Relaxed surfaces of GeCo5Mn6 (P3m1)

Miller indices refer to the conventional cell with roughly a = 4.1 Å, c = 10.0 Å. A slab's termination, or an adsorbate's site, needn't be the most stable one. Unless it was free, the lattice is the bulk crystal's, which may come from another functional.

A (0001) slab with H added as an adsorbate (Co15Ge3HMn18, net moment 56.7 μB), relaxed in RPBE with the first 18 atoms held:
37
Lattice="0 7.0974 0 -6.1465 3.5487 0 0 0 23.5043" pbc="T T F"
Ge 0 0 6.004
Ge -2.049 3.549 6.004
Ge -4.098 7.097 6.004
Co -2.049 1.183 6.797
Co -4.098 4.732 6.797
Co 0 4.732 6.797
Mn -4.098 2.366 7.44
Mn 0 2.366 7.44
Mn -2.049 5.914 7.44
Co 0 0 8.41
Co -2.049 3.549 8.41
Co -4.098 7.097 8.41
Mn -2.049 1.183 9.23
Mn -4.098 4.732 9.23
Mn 0 4.732 9.23
Co -4.098 2.366 10.09
Co 0 2.366 10.09
Co -2.049 5.914 10.09
Mn 0 0.001 10.895
Mn -2.047 3.548 10.896
Mn -4.099 7.097 10.895
Mn -2.047 1.182 11.742
Mn -4.096 4.73 11.736
Mn -6.145 8.28 11.742
Mn -4.094 2.37 12.601
Mn -6.145 5.914 12.613
Mn -2.051 5.909 12.601
Co -2.035 3.54 13.43
Co -4.084 7.115 13.413
Co -0.008 7.077 13.413
Mn -2.033 1.195 14.248
Mn -4.087 4.725 14.208
Mn -0.002 4.712 14.248
Co -4.103 2.424 14.946
Co -2.102 5.89 14.946
Co -5.987 5.822 14.992
H -4.703 5.081 15.811

A (0001) slab with H added as an adsorbate (Co15Ge3HMn18, net moment 56.8 μB), relaxed in RPBE with the first 18 atoms held:
37
Lattice="0 7.0974 0 -6.1465 3.5487 0 0 0 23.5043" pbc="T T F"
Ge 0 0 6.004
Ge -2.049 3.549 6.004
Ge -4.098 7.097 6.004
Co -2.049 1.183 6.797
Co -4.098 4.732 6.797
Co 0 4.732 6.797
Mn -4.098 2.366 7.44
Mn 0 2.366 7.44
Mn -2.049 5.914 7.44
Co 0 0 8.41
Co -2.049 3.549 8.41
Co -4.098 7.097 8.41
Mn -2.049 1.183 9.23
Mn -4.098 4.732 9.23
Mn 0 4.732 9.23
Co -4.098 2.366 10.09
Co 0 2.366 10.09
Co -2.049 5.914 10.09
Mn 0 0 10.896
Mn -2.049 3.549 10.896
Mn -4.098 7.097 10.896
Mn -4.098 4.732 11.697
Mn -2.049 1.183 11.753
Mn 0 4.732 11.753
Mn -0.004 2.368 12.616
Mn -2.045 5.917 12.616
Mn -4.098 9.458 12.616
Co -2.018 3.531 13.426
Co -4.098 7.133 13.426
Co -0.031 7.079 13.426
Mn -4.098 4.732 14.043
Mn -2.049 1.183 14.311
Mn 0 4.732 14.311
Co -4.098 2.623 14.982
Co -5.924 5.786 14.982
Co -2.272 5.786 14.982
H -4.098 4.732 15.745

A (0001) slab with OH added as an adsorbate (Co15Ge3HMn18O, net moment 56.8 μB), relaxed in RPBE with the first 18 atoms held:
38
Lattice="0 7.0974 0 -6.1465 3.5487 0 0 0 23.5043" pbc="T T F"
Ge 0 0 6.004
Ge -2.049 3.549 6.004
Ge -4.098 7.097 6.004
Co -2.049 1.183 6.797
Co -4.098 4.732 6.797
Co 0 4.732 6.797
Mn -4.098 2.366 7.44
Mn 0 2.366 7.44
Mn -2.049 5.914 7.44
Co 0 0 8.41
Co -2.049 3.549 8.41
Co -4.098 7.097 8.41
Mn -2.049 1.183 9.23
Mn -4.098 4.732 9.23
Mn 0 4.732 9.23
Co -4.098 2.366 10.09
Co 0 2.366 10.09
Co -2.049 5.914 10.09
Mn -0.004 0.004 10.895
Mn -2.047 3.542 10.895
Mn -4.094 7.1 10.894
Mn -4.101 4.731 11.729
Mn 0.001 4.731 11.731
Mn -2.049 8.279 11.786
Mn -4.093 2.363 12.601
Mn -6.145 5.917 12.622
Mn -2.049 5.918 12.589
Co -2.059 3.549 13.399
Co -4.094 7.098 13.428
Co -0.005 7.087 13.41
Mn -4.122 4.743 14.198
Mn -6.136 8.263 14.203
Mn -2.06 8.263 14.352
Co -4.136 2.392 14.942
Co -2.061 5.833 14.919
Co -0.04 2.358 14.993
O -1.404 1.696 16.234
H -1.092 0.953 16.78
